Relaxed surfaces of AgCdS3Ba3F3 (P-4m2)

Miller indices refer to the conventional cell with roughly a = 4.2 Å, c = 27.8 Å. A slab's termination, or an adsorbate's site, needn't be the most stable one. Unless it was free, the lattice is the bulk crystal's, which may come from another functional.

A (106) slab (8 Ag, 24 Ba, 8 Cd, 24 F and 24 S atoms), relaxed in r2SCAN with the first 44 atoms held:
88
Lattice="4.1954 0 0 0 37.7672 0 0 0 26.8234" pbc="T T F"
F 0 14.644 11.028
F 0 2.106 11.073
Cd 0 8.379 11.054
Ag 0 20.989 11.073
F 0 27.334 11.118
Cd 0 33.6 11.092
Ba 0 12.076 11.546
S 0 18.341 11.519
S 0 5.831 11.589
Ba 0 24.751 11.622
S 0 31.051 11.627
Ba 0 37.298 11.584
Ba 2.098 3.283 12.125
S 2.098 9.529 12.082
Ba 2.098 15.829 12.087
S 2.098 34.75 12.12
S 2.098 22.239 12.19
Ba 2.098 28.504 12.164
F 2.098 0.707 12.637
F 2.098 13.261 12.605
Ag 2.098 19.591 12.637
F 2.098 25.921 12.668
Cd 0 5.583 14.182
F 0 11.848 14.155
Ag 0 18.193 14.2
F 0 24.538 14.246
Cd 0 30.803 14.219
F 0 37.077 14.2
S 0 15.545 14.647
S 0 3.034 14.717
Ba 0 9.28 14.673
Ba 0 21.955 14.75
Ba 0 34.501 14.712
S 0 28.255 14.755
S 2.098 6.733 15.21
Ba 2.098 13.033 15.215
S 2.098 31.953 15.248
Ba 2.098 0.486 15.253
S 2.098 19.443 15.318
Ba 2.098 25.708 15.291
F 2.098 10.465 15.733
Ag 2.098 16.795 15.764
F 2.098 23.125 15.796
F 2.098 35.678 15.764
F 0 4.834 7.941
F 0 17.426 7.859
F 0 30.057 7.974
Cd 0 10.839 8.238
Ag 0 23.72 8.292
Cd 0 36.031 8.27
S 0 21.128 8.394
Ba 0 2.36 8.535
S 0 8.449 8.489
Ba 0 15.027 8.493
S 0 33.662 8.52
S 2.098 37.563 8.547
S 2.098 12.339 8.556
Ba 0 27.512 8.586
S 2.098 25.108 8.806
Ba 2.098 18.796 8.918
Ba 2.098 6.077 9.016
Ba 2.098 31.245 9.033
F 2.098 3.428 9.386
F 2.098 16.03 9.384
Ag 2.098 22.279 9.527
F 2.098 28.665 9.451
F 0 8.967 17.28
F 0 34.26 17.335
Ag 0 15.594 17.411
F 0 21.755 17.412
Cd 0 27.892 17.64
S 0 0.049 17.686
S 0 25.326 17.734
Cd 0 2.541 17.795
Ba 0 6.239 17.904
S 0 12.573 17.907
Ba 0 19.198 18.041
Ba 0 31.59 17.97
S 2.098 3.89 18.318
Ba 2.098 10.1 18.254
Ba 2.098 23.085 18.311
S 2.098 29.172 18.302
Ba 2.098 35.473 18.272
S 2.098 16.635 18.426
Ag 2.098 14.008 18.467
F 2.098 7.618 18.868
F 2.098 32.932 18.918
F 2.098 20.407 18.967

A (116) slab (10 Ag, 30 Ba, 10 Cd, 30 F and 30 S atoms), relaxed in r2SCAN:
110
Lattice="5.9332 0 0 0 33.3097 0 0 0 26.7195" pbc="T T F"
S 1.509 27.48 7.864
Ba 4.533 21.935 8.025
S 1.653 5.35 8.102
Ba 4.324 33.139 8.127
Ba 4.364 10.898 8.239
S 1.711 16.407 8.163
F 3.016 31.059 8.232
F 3.194 19.888 8.292
F 5.928 19.907 8.27
F 5.752 31.125 8.275
F 3.075 8.82 8.365
F 5.805 8.892 8.38
Ag 0.095 25.505 8.485
Ag 2.915 25.481 8.476
Ba 4.437 28.886 8.532
S 1.552 23.192 8.557
S 1.359 0.945 8.742
Cd 2.42 3.162 8.714
Ba 4.511 6.621 8.67
Ba 4.589 17.678 8.683
Cd 2.473 14.236 8.833
S 1.391 12.029 8.869
Ba 1.583 20.261 10.238
Ba 1.442 31.367 10.243
S 4.444 3.553 10.344
Ba 1.481 9.147 10.347
S 4.482 25.902 10.432
S 4.482 14.667 10.466
F 3.008 29.35 10.724
F 5.878 29.309 10.711
Ag 0.119 23.729 10.83
Ag 2.968 23.716 10.842
Cd 5.927 1.53 10.933
F 3.035 7.134 10.871
F 5.886 7.123 10.862
F 3.106 18.229 10.863
F 0.036 18.254 10.862
Cd 0.018 12.638 11.051
S 4.522 21.61 11.184
Ba 1.506 27.262 11.175
S 4.403 32.773 11.243
Ba 1.478 5.09 11.309
S 4.417 10.576 11.363
Ba 1.532 16.221 11.394
S 1.471 2.128 12.945
Ba 4.455 29.886 12.851
Ba 4.439 7.717 12.981
Ba 4.507 18.816 12.966
S 1.542 24.417 12.999
S 1.484 13.256 13.066
F 3.028 27.734 13.256
F 0.001 27.766 13.273
Cd 2.885 33.303 13.309
F 2.993 5.558 13.36
F 5.882 5.558 13.36
Cd 2.885 11.122 13.411
F 0.001 16.66 13.447
Ag 0.096 22.213 13.36
Ag 3.032 22.213 13.36
F 3.028 16.692 13.463
Ba 4.439 3.398 13.739
S 1.542 20.009 13.72
S 1.484 31.17 13.653
S 1.471 8.988 13.775
Ba 4.507 25.61 13.753
Ba 4.455 14.539 13.868
Ba 1.532 28.205 15.326
S 4.417 0.54 15.357
Ba 1.478 6.026 15.41
S 4.403 11.652 15.476
Ba 1.506 17.164 15.545
S 4.522 22.816 15.536
Cd 0.018 31.788 15.668
F 3.035 3.982 15.849
Cd 5.927 9.586 15.787
F 5.886 3.993 15.858
Ag 0.119 20.696 15.89
Ag 2.968 20.709 15.878
F 0.036 26.172 15.857
F 3.106 26.196 15.857
F 3.008 15.076 15.996
F 5.878 15.116 16.009
S 4.482 18.524 16.287
S 4.482 29.759 16.254
Ba 1.481 1.969 16.372
S 4.444 7.563 16.375
Ba 1.442 13.059 16.476
Ba 1.583 24.164 16.481
Cd 2.473 30.189 17.886
S 1.391 32.397 17.851
Ba 4.511 4.495 18.05
Cd 2.42 7.954 18.006
S 1.359 10.171 17.977
Ba 4.589 26.748 18.037
Ba 4.437 15.54 18.188
Ag 0.095 18.921 18.234
Ag 2.915 18.945 18.243
S 1.552 21.234 18.163
F 5.805 2.224 18.34
F 3.075 2.296 18.355
F 5.752 13.3 18.445
F 3.194 24.538 18.428
F 5.928 24.519 18.45
Ba 4.364 0.218 18.481
F 3.016 13.366 18.487
S 1.653 5.766 18.618
Ba 4.324 11.287 18.592
S 1.711 28.018 18.557
Ba 4.533 22.491 18.695
S 1.509 16.946 18.856

A (111) slab (8 Ag, 24 Ba, 8 Cd, 24 F and 24 S atoms), relaxed in r2SCAN with the first 32 atoms held:
88
Lattice="5.9332 0 0 2.9666 28.3109 0 0 0 27.6011" pbc="T T F"
Ba 7.417 21.239 11.662
Cd 5.933 8.74 11.837
Ba 4.45 24.381 11.993
S 7.417 25.867 12.15
F 2.967 13.378 12.325
F 5.933 13.378 12.325
S 1.483 0.89 12.501
Ba 4.45 2.376 12.658
Cd 5.933 18.017 12.814
Ba 1.483 5.517 12.989
S 4.45 7.05 13.15
F 5.933 22.644 13.302
F 2.967 22.665 13.304
S 1.483 10.119 13.473
Ba 4.45 11.653 13.635
Ag 2.967 27.378 13.801
Ag 5.933 27.378 13.801
Ba 7.417 14.793 13.966
S 4.45 16.327 14.128
F 2.967 3.801 14.299
F 5.933 3.781 14.297
S 7.417 19.395 14.451
Ba 4.45 20.929 14.612
Cd 2.967 8.429 14.787
Ba 7.417 24.07 14.943
S 4.45 25.556 15.1
F 2.967 13.067 15.276
F 5.933 13.067 15.276
S 4.45 0.579 15.451
Ba 1.483 2.065 15.608
Cd 2.967 17.706 15.764
Ba 4.45 5.206 15.939
Ba 7.184 15.836 8.194
F 5.813 4.276 8.311
F 2.807 4.551 8.343
S 4.222 17.001 8.363
Ag 3.168 27.808 8.538
S 7.604 20.161 8.735
Ba 4.628 21.113 8.852
S 4.559 25.902 8.926
Ba 7.484 24.811 9.233
F 5.939 13.876 9.253
F 2.706 13.978 9.269
S 4.445 1.013 9.354
Ba 1.471 2.885 9.432
Ba 4.437 5.636 9.676
Cd 2.91 18.338 10
F 3.049 22.94 10.24
F 5.958 22.957 10.216
S 1.413 7.349 10.317
Ag 5.537 27.831 10.428
Ba 1.452 12.208 10.501
S 4.508 10.513 10.657
Ba 4.376 15.061 10.875
Ag 8.503 27.905 11.16
F 2.977 4.094 11.325
F 5.923 4.116 11.333
S 7.357 16.623 11.274
Cd 2.985 8.775 11.509
S 4.459 19.732 11.628
S 1.491 6.714 15.973
Cd 5.952 17.671 16.091
S 4.389 9.824 16.327
F 2.961 22.339 16.271
F 5.948 22.339 16.273
Ag 6.345 26.85 16.442
Ba 1.41 11.387 16.725
S 7.475 15.932 16.945
Ba 4.419 14.24 17.099
Ag 3.385 26.918 17.193
S 4.38 19.096 17.285
F 2.981 3.505 17.382
F 6.002 3.488 17.366
Cd 5.875 8.11 17.599
Ba 7.413 20.808 17.925
Ba 4.457 23.554 18.169
S 7.436 25.416 18.239
F 5.672 12.468 18.331
F 2.972 12.571 18.348
Ba 4.478 1.632 18.367
S 1.437 0.546 18.671
Ba 1.655 5.338 18.75
S 4.633 6.288 18.865
Ag 5.771 26.944 19.068
S 1.255 9.444 19.238
F 5.766 21.869 19.259
F 2.837 22.19 19.287
Ba 4.217 10.61 19.406

A (113) slab (16 Ag, 48 Ba, 16 Cd, 48 F and 48 S atoms), relaxed in r2SCAN with the first 68 atoms held:
176
Lattice="11.8665 0 0 2.9666 29.5282 0 0 0 27.1318" pbc="T T F"
S 4.45 24.8 11.646
S 10.383 24.8 11.646
S 4.45 5.27 11.695
S 10.383 5.27 11.695
S 7.417 15.058 11.678
S 13.35 15.058 11.678
F 2.967 21.413 12.131
F 5.933 21.432 12.137
F 8.9 21.413 12.131
F 11.866 21.432 12.137
F 5.933 1.837 12.166
F 11.866 1.837 12.166
F 2.967 1.856 12.172
F 8.9 1.856 12.172
F 2.967 11.635 12.152
F 5.933 11.635 12.152
F 8.9 11.635 12.152
F 11.866 11.635 12.152
S 1.483 8.211 12.625
S 7.417 8.211 12.625
S 4.45 18 12.608
S 10.383 18 12.608
S 7.417 27.997 12.657
S 13.35 27.997 12.657
Ba 4.45 9.682 13.09
Ba 10.383 9.682 13.09
Ba 7.417 19.47 13.073
Ba 13.35 19.47 13.073
Ba 4.45 29.422 13.107
Ba 10.383 29.422 13.107
Cd 2.967 6.293 13.574
Cd 8.9 6.293 13.574
Cd 5.933 16.082 13.557
Cd 11.866 16.082 13.557
Ag 2.967 25.952 13.566
Ag 5.933 25.952 13.566
Ag 8.9 25.952 13.566
Ag 11.866 25.952 13.566
Ba 1.483 12.693 14.042
Ba 7.417 12.693 14.042
Ba 4.45 22.482 14.025
Ba 10.383 22.482 14.025
Ba 4.45 2.905 14.059
Ba 10.383 2.905 14.059
S 1.483 4.375 14.524
S 7.417 4.375 14.524
S 4.45 14.164 14.507
S 10.383 14.164 14.507
S 7.417 23.906 14.475
S 13.35 23.906 14.475
F 2.967 0.943 14.994
F 8.9 0.943 14.994
F 5.933 0.962 15.001
F 11.866 0.962 15.001
F 2.967 10.74 14.98
F 5.933 10.74 14.98
F 8.9 10.74 14.98
F 11.866 10.74 14.98
F 2.967 20.538 14.966
F 5.933 20.519 14.96
F 8.9 20.538 14.966
F 11.866 20.519 14.96
S 7.417 17.105 15.437
S 13.35 17.105 15.437
S 4.45 7.317 15.454
S 10.383 7.317 15.454
S 4.45 27.103 15.485
S 10.383 27.103 15.485
S 13.388 25.825 7.688
Ba 13.301 14.56 8.428
Ag 2.956 27.578 8.381
Ag 11.927 27.573 8.399
Ba 4.379 4.721 8.458
Ba 4.472 24.276 8.466
Ba 10.343 24.49 8.492
Ba 10.165 4.948 8.582
Ba 7.228 14.665 8.564
S 7.418 25.623 8.726
S 7.196 5.932 8.777
S 4.275 15.709 8.774
S 1.393 6.165 9.012
S 10.281 15.944 8.988
F 2.788 12.627 9.203
F 6.03 12.588 9.225
F 11.922 12.684 9.246
F 5.861 22.402 9.238
F 9.011 22.547 9.229
F 3.012 2.824 9.285
F 5.753 2.832 9.295
F 8.923 2.905 9.254
F 11.633 3.016 9.288
F 8.727 12.758 9.261
F 3.075 22.43 9.308
F 11.788 22.607 9.256
Ag 5.891 27.309 9.385
S 10.406 28.875 9.702
S 4.308 29.076 9.681
S 4.566 9.057 9.939
S 10.478 9.264 9.925
S 13.475 18.814 9.919
S 7.554 19.098 9.918
Ba 10.361 20.589 10.116
Ba 4.444 0.883 10.22
Ba 10.319 0.972 10.197
Ba 1.414 10.704 10.151
Ba 7.527 10.663 10.158
Ba 4.559 20.421 10.177
Cd 11.836 17.091 10.547
Cd 6.283 7.221 10.642
Cd 2.967 7.294 10.568
Cd 3.314 16.967 10.643
Ag 8.522 26.991 10.597
Cd 8.627 17.078 10.714
Cd 11.614 7.282 10.76
Ba 4.433 13.434 11.024
Ag 3.392 26.967 11.03
Ba 1.42 3.708 11.119
Ba 7.372 3.722 11.094
Ba 10.338 13.494 11.106
Ba 7.408 23.353 11.098
Ag 11.491 26.983 11.052
Ba 13.371 23.328 11.16
Ba 7.38 8.906 16.049
Ba 4.394 18.67 16.014
Ba 10.344 18.655 16.036
Ba 7.424 28.552 15.954
Ba 13.386 28.577 16.049
Ba 1.453 8.913 16.089
Ag 5.482 24.932 16.105
Ag 9.286 24.924 16.083
Cd 5.701 5.305 16.384
Cd 2.705 15.083 16.382
Cd 12.203 5.387 16.502
Cd 9.217 15.183 16.465
Ag 12.244 24.908 16.531
Cd 8.898 5.283 16.598
Cd 5.898 15.075 16.566
Ba 10.463 11.781 16.938
Ba 7.433 21.477 16.889
Ba 7.38 1.788 17.016
Ba 1.618 1.95 16.96
Ba 4.417 11.597 17.019
Ba 13.301 21.426 16.954
S 4.588 3.313 17.223
S 10.506 3.529 17.202
S 1.613 13.076 17.202
S 7.518 13.334 17.197
S 10.358 23.031 17.433
S 4.554 22.825 17.452
Ag 2.981 24.592 17.742
F 2.738 19.394 17.843
F 5.992 19.524 17.844
F 8.731 19.516 17.842
F 5.9 29.418 17.838
F 0.15 0.023 17.878
F 5.734 9.558 17.91
F 3.035 9.661 17.932
F 8.973 9.82 17.866
F 11.703 9.782 17.885
F 11.897 19.502 17.872
F 9.005 29.272 17.851
F 11.78 29.391 17.931
S 7.338 6.439 18.139
S 4.345 16.225 18.127
S 10.18 16.43 18.339
S 1.26 6.661 18.372
S 13.35 26.301 18.403
Ba 13.136 17.449 18.545
Ba 4.248 7.6 18.571
Ba 10.447 27.419 18.643
Ba 10.313 7.902 18.689
Ba 7.355 17.64 18.68
Ag 8.833 24.329 18.734
Ba 4.43 27.625 18.668
Ag 5.922 24.315 18.755
S 7.364 26.062 19.448
